Relaxed surfaces of NbTi3Ca3NaTa4Gd4O28 (P2/m)

Miller indices refer to the conventional cell with roughly a = 7.2 Å, b = 7.4 Å, c = 10.3 Å, beta = 89.4°. A slab's termination, or an adsorbate's site, needn't be the most stable one. Unless it was free, the lattice is the bulk crystal's, which may come from another functional.

A (100) slab (6 Ca, 8 Gd, 2 Na, 2 Nb, 56 O, 8 Ta and 6 Ti atoms), relaxed in r2SCAN with the first 40 atoms held:
88
Lattice="7.3816 0 0 0 10.3132 0 0 0 30.5626" pbc="T T F"
O 2.253 6.558 12.016
O 5.128 6.558 12.016
O 1.415 9.127 12.049
O 5.967 9.127 12.049
O 3.691 1.5 13.444
O 3.691 8.532 13.424
O 0 0.873 13.472
Gd 1.885 2.727 13.518
Gd 5.496 2.727 13.518
O 0 3.931 13.496
O 3.691 4.548 13.489
O 0 7.083 13.47
Ta 1.856 7.831 13.451
Ta 5.526 7.831 13.451
O 2.261 6.592 14.937
O 5.121 6.592 14.937
O 1.403 9.11 14.914
O 5.979 9.11 14.914
Nb 0 0.14 15.292
Na 3.691 0.14 15.292
Ca 0 5.297 15.292
Ti 3.691 5.297 15.292
O 2.261 4.002 15.648
O 5.121 4.002 15.648
O 1.403 1.484 15.67
O 5.979 1.484 15.67
Ta 1.856 2.763 17.133
Ta 5.526 2.763 17.133
O 0 3.51 17.115
O 3.691 6.045 17.095
O 0 6.662 17.089
Gd 1.885 7.867 17.067
Gd 5.496 7.867 17.067
O 3.691 9.094 17.141
O 0 9.72 17.113
O 3.691 2.062 17.161
O 1.415 1.467 18.536
O 5.967 1.467 18.536
O 2.253 4.036 18.569
O 5.128 4.036 18.569
O 1.445 9.072 7.81
O 5.937 9.073 7.811
Na 3.692 0.162 8.106
Nb 0 10.144 8.172
O 1.359 1.458 8.424
O 6.022 1.458 8.424
O 3.691 2.411 9.514
O 0 3.406 9.838
O 3.691 6.213 9.828
Gd 1.905 7.814 9.836
Gd 5.476 7.814 9.836
Ta 1.772 2.54 9.913
Ta 5.609 2.54 9.913
O 0 6.773 9.952
O 3.691 9.149 9.973
O 0 9.693 9.98
O 2.24 4.007 11.185
O 5.142 4.007 11.185
O 1.518 1.359 11.322
O 5.863 1.359 11.322
Ti 3.691 5.318 11.433
Ca 0 5.251 11.555
Ti 0 0.005 11.778
Ca 3.691 10.306 11.812
Ti 3.691 5.231 18.811
Ca 0 5.25 18.792
Ca 3.692 0.2 19.022
O 2.186 6.63 19.207
O 5.195 6.63 19.207
Ti 0 0.339 19.273
O 1.406 9.317 19.595
O 5.974 9.317 19.596
O 3.691 1.734 20.633
O 3.691 4.689 20.612
O 0 4.216 20.703
Ta 1.931 7.764 20.661
Ta 5.45 7.764 20.662
O 3.69 8.615 20.743
O 0 1.302 20.807
Gd 1.849 2.856 20.785
Gd 5.533 2.857 20.786
O 0 7.423 20.986
O 2.26 6.718 22.195
O 5.119 6.718 22.195
Ti 3.691 5.114 22.397
Ca 0.005 5.492 22.46
O 2.22 4.104 22.72
O 5.16 4.103 22.722

A (100) slab (6 Ca, 8 Gd, 2 Na, 2 Nb, 56 O, 8 Ta and 6 Ti atoms), relaxed in r2SCAN with the first 36 atoms held:
88
Lattice="7.3816 0 0 0 10.3132 0 0 0 29.8289" pbc="T T F"
O 2.253 6.558 12.016
O 5.128 6.558 12.016
O 1.415 9.127 12.049
O 5.967 9.127 12.049
O 3.691 1.5 13.444
O 3.691 8.532 13.424
O 0 0.873 13.472
Gd 1.885 2.727 13.518
Gd 5.496 2.727 13.518
O 0 3.931 13.496
O 3.691 4.548 13.489
O 0 7.083 13.47
Ta 1.856 7.831 13.451
Ta 5.526 7.831 13.451
O 2.261 6.592 14.937
O 5.121 6.592 14.937
O 1.403 9.11 14.914
O 5.979 9.11 14.914
Nb 0 0.14 15.292
Na 3.691 0.14 15.292
Ca 0 5.297 15.292
Ti 3.691 5.297 15.292
O 2.261 4.002 15.648
O 5.121 4.002 15.648
O 1.403 1.484 15.67
O 5.979 1.484 15.67
Ta 1.856 2.763 17.133
Ta 5.526 2.763 17.133
O 0 3.51 17.115
O 3.691 6.045 17.095
O 0 6.662 17.089
Gd 1.885 7.867 17.067
Gd 5.496 7.867 17.067
O 3.691 9.094 17.141
O 0 9.72 17.113
O 3.691 2.062 17.161
O 0.001 9.645 6.784
O 2.198 6.679 7.91
O 5.185 6.679 7.91
Ca 7.376 5.369 8.123
Nb 0.001 0.31 8.209
Na 3.691 0.383 8.166
Ti 3.691 5.694 8.215
O 1.56 1.376 8.342
O 5.824 1.377 8.343
O 2.321 4.095 8.447
O 5.063 4.096 8.448
Ta 1.906 2.823 9.728
Ta 5.477 2.824 9.73
O 0 3.424 9.733
O 0 9.466 9.724
O 3.69 9.087 9.807
O 3.691 2.026 9.9
O 7.381 6.545 9.925
O 3.691 6.124 9.991
Gd 1.897 7.76 9.955
Gd 5.483 7.762 9.957
O 1.388 1.394 11.212
O 5.996 1.396 11.214
O 2.249 3.959 11.324
O 5.134 3.959 11.326
Ca 3.687 0.146 11.617
Ti 0 0.225 11.665
Ti 3.69 5.214 11.725
Ca 7.378 5.246 11.702
O 1.433 1.454 18.544
O 2.255 4.028 18.54
O 5.932 1.471 18.566
O 5.181 4.026 18.582
Ca 3.696 0.293 18.81
Ca 7.287 5.309 18.929
Ti 7.35 0.326 19.133
Ti 3.828 5.296 19.084
O 2.111 6.577 19.216
O 5.16 6.592 19.382
O 1.564 9.244 19.414
O 5.841 9.279 19.475
Gd 1.884 2.831 20.497
Ta 1.807 7.81 20.521
O 3.682 1.577 20.607
Gd 5.532 2.746 20.583
O 0.016 1.086 20.701
O 7.37 3.943 20.665
O 3.681 4.47 20.683
Ta 5.562 8.102 20.914
O 0.05 7.298 21.037
O 3.537 7.941 21.236
O 5.786 9.067 22.34

A (101) slab (6 Ca, 8 Gd, 2 Na, 2 Nb, 56 O, 8 Ta and 6 Ti atoms), relaxed in r2SCAN with the first 38 atoms held:
88
Lattice="7.3816 0 0 0 12.5345 0 0 0 27.2844" pbc="T T F"
Ti 0 2.268 11.745
Ca 3.691 2.268 11.745
Ca 0 8.535 11.745
Ti 3.691 8.535 11.745
Ta 1.856 11.667 11.702
Ta 5.526 11.667 11.702
Ta 1.856 5.403 11.789
Ta 5.526 5.403 11.789
O 3.691 12.256 12.083
O 1.415 3.536 12.189
O 5.967 3.536 12.189
O 0 6.025 12.205
O 2.261 9.798 12.201
O 5.121 9.798 12.201
O 1.403 11.869 13.634
O 5.979 11.869 13.634
O 0 1.863 13.652
O 2.253 5.616 13.696
O 5.128 5.616 13.696
O 3.691 8.108 13.65
O 3.691 2.391 13.991
O 0 8.615 14.001
Nb 0 0.215 14.718
Na 3.691 0.215 14.718
Ca 0 6.482 14.718
Ti 3.691 6.482 14.718
Gd 1.885 9.613 14.677
Gd 5.496 9.613 14.677
Gd 1.885 3.351 14.758
Gd 5.496 3.351 14.758
O 0 4.348 15.435
O 3.691 10.573 15.444
O 2.253 7.347 15.739
O 5.128 7.347 15.739
O 1.403 1.095 15.801
O 5.979 1.095 15.801
O 3.691 4.856 15.785
O 0 11.101 15.783
O 0.863 3.341 7.625
O 0.009 6.219 7.808
O 2.229 9.689 7.843
O 5.156 9.7 7.89
O 7.348 0.262 8.17
O 3.707 6.555 8.173
Nb 0.14 4.612 8.715
Ti 3.68 10.299 8.723
Ca 0.079 10.605 8.692
Gd 5.498 7.541 8.793
Gd 1.924 7.574 8.752
Gd 1.593 1.445 8.932
Na 3.708 4.484 8.964
Gd 5.622 1.154 9.108
O 3.685 2.177 9.318
O 0.024 8.52 9.558
O 1.556 5.137 9.814
O 5.918 5.081 9.812
O 2.296 11.573 9.791
O 5.07 11.594 9.79
O 7.254 2.697 9.875
O 3.67 8.899 9.89
O 1.419 1.048 11.305
O 2.258 7.252 11.309
O 5.125 7.261 11.292
O 7.377 11.094 11.282
O 5.924 1.031 11.373
O 3.686 4.79 11.441
O 5.873 9.475 17.144
O 5.157 3.183 17.243
O 0.018 6.853 17.278
O 2.353 3.107 17.383
O 3.665 0.665 17.577
Ta 1.795 1.202 17.618
Ti 3.766 4.483 17.561
Ta 1.895 7.468 17.563
O 1.263 9.314 17.551
Ti 7.258 10.706 17.582
Ca 7.316 4.442 17.74
Ca 3.81 10.726 17.71
Ta 5.57 7.58 17.914
Ta 5.526 1.347 18.073
O 3.626 8.156 18.106
O 1.365 11.935 18.092
O 0.099 1.923 18.221
O 2.282 5.676 18.158
O 5.081 5.654 18.161
O 5.989 11.913 18.196
O 6.218 8.067 19.467
O 5.041 1.805 19.679

A (010) slab (6 Ca, 8 Gd, 2 Na, 2 Nb, 56 O, 8 Ta and 6 Ti atoms), relaxed in r2SCAN with the first 30 atoms held:
88
Lattice="7.2248 0 0 -0.1001 10.3127 0 0 0 28.7133" pbc="T T F"
O 3.969 1.295 12.795
O 6.834 1.34 12.784
O 0.291 8.973 12.784
O 3.156 9.017 12.795
Ta 5.358 2.604 13.236
Ta 1.766 7.708 13.236
Gd 1.749 2.603 13.266
Gd 5.375 7.709 13.266
O 3.911 3.864 13.634
O 6.832 3.858 13.642
O 3.214 6.449 13.634
O 0.293 6.455 13.642
Na 0 0 15.072
Ca 3.612 0 15.072
O 1.835 1.377 15.072
O 5.337 1.903 15.072
O 1.76 4.425 15.072
Ti -0.05 5.156 15.072
Ti 3.562 5.156 15.072
O 5.365 5.887 15.072
O 1.787 8.41 15.072
O 5.29 8.935 15.072
O 3.911 3.864 16.509
O 6.832 3.858 16.501
O 3.214 6.449 16.509
O 0.293 6.455 16.501
Gd 1.749 2.603 16.877
Ta 5.358 2.604 16.907
Ta 1.766 7.708 16.907
Gd 5.375 7.709 16.877
O 1.762 4.935 7.392
O 5.363 5.378 7.392
Na 0 0 7.539
Ca 3.612 0 7.719
O 5.276 1.877 7.694
O 1.848 8.436 7.694
O 1.829 1.27 7.852
Ti -0.05 5.156 7.948
O 5.295 9.042 7.852
Ti 3.562 5.156 7.962
O 6.951 3.818 9.118
O 0.174 6.494 9.118
O 3.787 3.831 9.154
O 3.338 6.481 9.154
Ta 5.356 2.469 9.38
Ta 1.769 7.844 9.38
Gd 1.759 2.383 9.537
Gd 5.366 7.93 9.537
O 3.98 1.281 10.008
O 6.803 1.32 10.005
O 0.321 8.992 10.005
O 3.145 9.031 10.008
Nb 0 0 11.405
Ti 3.612 0 11.412
O 1.812 0.75 11.402
O 5.369 3.34 11.416
O 1.757 3.805 11.448
Ca 3.562 5.156 11.439
O 5.368 6.508 11.448
O 1.756 6.973 11.416
O 5.312 9.563 11.402
Ca -0.05 5.156 11.455
O 3.951 1.331 17.378
O 3.173 8.982 17.378
O 6.787 1.39 17.545
O 0.337 8.922 17.545
Ca 3.562 5.156 18.542
Ti 3.612 0 18.848
O 5.303 3.535 18.796
O 1.821 6.778 18.796
O 1.8 0.846 18.858
O 1.821 3.767 18.877
O 5.303 6.545 18.877
O 5.324 9.467 18.858
Nb 0 0 18.977
Ca -0.05 5.156 19.069
O 4.077 1.275 20.134
O 3.048 9.037 20.134
O 6.711 1.213 20.375
O 0.414 9.1 20.375
Gd 1.879 2.505 20.544
Ta 5.382 2.765 20.513
Ta 1.742 7.548 20.513
Gd 5.245 7.807 20.544
O 6.993 3.65 20.978
O 0.132 6.663 20.978
O 3.884 3.524 21.311
O 3.241 6.789 21.311

A (111) slab (9 Ca, 12 Gd, 3 Na, 3 Nb, 84 O, 12 Ta and 9 Ti atoms), relaxed in r2SCAN with the first 49 atoms held:
132
Lattice="10.3288 0 0 4.9836 11.5012 0 0 0 29.2929" pbc="T T F"
O 6.612 1.262 12.054
O 12.246 7.499 12.344
O 5.934 7.573 12.295
O 9.126 7.602 12.32
O 1.449 2.225 12.528
O 4.08 1.53 12.78
Ca 0.187 0.036 12.886
Ti 5.351 0.036 12.886
Ti 2.679 5.787 12.886
Na 7.843 5.787 12.886
O 11.605 10.043 12.992
O 14.237 9.349 13.244
O 3.44 4.074 13.428
O 6.56 3.971 13.452
O 9.751 4 13.477
O 9.074 10.311 13.717
O 6.546 9.564 13.949
Ta 2.783 2.324 14.015
Gd 7.91 2.34 13.986
Gd 10.357 8.115 14.05
O 3.939 6.623 14.118
Ta 5.226 8.1 14.084
O 11.749 5.891 14.371
O 6.135 0.64 14.583
O 9.25 0.672 14.642
O 2.043 0.609 14.659
O 6.523 6.896 14.938
O 1.428 3.131 15.237
Ca 5.316 4.644 15.201
Nb 10.481 4.644 15.201
O 9.204 6.156 15.164
Ti 7.808 10.394 15.201
Ca 12.972 10.394 15.201
O 4.11 2.391 15.463
O 8.59 8.679 15.742
O 4.498 8.648 15.819
O 11.711 8.615 15.759
O 9.212 3.397 16.03
Ta 5.406 1.188 16.317
O 6.694 2.665 16.283
Gd 10.604 1.172 16.351
Gd 13.051 6.948 16.415
Ta 7.849 6.963 16.386
O 9.07 11.224 16.452
O 6.542 10.477 16.684
O 4.073 5.316 16.949
O 11.21 5.287 16.924
O 7.192 5.213 16.973
O 11.708 11.44 17.157
O 6.55 9.165 7.604
O 6.49 3.985 7.736
O 9.243 3.477 8.027
O 1.209 0.855 8.093
O 8.066 6.292 8.339
Ca 5.528 2.09 8.423
Ti 7.701 8.114 8.395
Ti 10.389 2.081 8.604
Na 12.993 7.899 8.56
O 4.148 0.219 8.651
Ta 7.808 4.431 8.872
O 4.418 6.375 8.906
O 9.319 8.871 8.912
O 11.735 6.196 8.953
Gd 5.42 10.413 9.202
O 6.679 0.228 9.347
O 9.296 0.842 9.29
Ta 10.183 10.509 9.545
Gd 2.711 4.814 9.67
O 4.115 2.958 9.923
O 7.18 2.812 10.005
O 11.358 2.89 9.976
O 6.773 8.192 9.981
O 11.637 9.18 10.216
O 6.534 5.332 10.444
Nb 5.314 6.796 10.428
Ca 10.345 6.878 10.439
O 4.04 8.585 10.431
Ca 2.767 1.245 10.499
Ti 7.874 1.108 10.611
O 9.246 4.634 10.642
O 6.455 10.908 10.993
O 9.436 10.825 11.215
O 13.576 11.015 11.341
O 4.016 5.708 11.446
Gd 5.473 3.47 11.615
Ta 12.958 9.218 11.648
Ta 10.374 3.525 11.653
O 11.77 4.944 11.692
O 9.14 2.031 11.857
Gd 7.658 9.174 11.946
Na 2.887 3.41 17.368
Ti 7.878 3.532 17.462
Ti 5.239 9.194 17.481
Ca 10.473 9.191 17.478
O 14.389 10.742 17.474
O 6.571 7.756 17.654
O 9.203 7.085 17.849
O 8.77 1.778 17.98
O 4.735 1.674 18.102
O 1.536 1.636 18.17
O 4.058 8.045 18.369
Gd 3.037 0.066 18.52
Ta 8.051 0.092 18.58
Gd 5.131 6.02 18.722
O 11.811 7.222 18.712
O 9.183 4.268 18.758
Ta 10.434 5.885 18.819
O 6.681 3.533 18.956
O 9.304 9.819 19.329
O 6.275 9.857 19.296
O 12.358 9.867 19.264
Ca 10.407 2.422 19.528
Ca 7.929 8.012 19.657
O 4.1 3.831 19.784
O 11.534 4.459 19.843
O 6.791 0.838 19.883
O 9.484 0.355 20.107
Nb 5.41 2.302 20.077
Ti 12.888 8.195 20.191
O 6.652 6.277 20.277
O 9.485 6.32 20.371
O 4.271 0.899 20.619
Gd 7.786 4.633 20.63
O 3.411 6.454 20.554
Ta 5.163 10.376 20.746
Ta 2.801 4.705 20.842
Gd 10.698 10.502 20.763
O 3.967 9.022 21.177
O 11.583 8.502 21.294
O 6.283 3.08 21.483
O 6.252 10.848 22.035
O 2.639 4.125 22.478
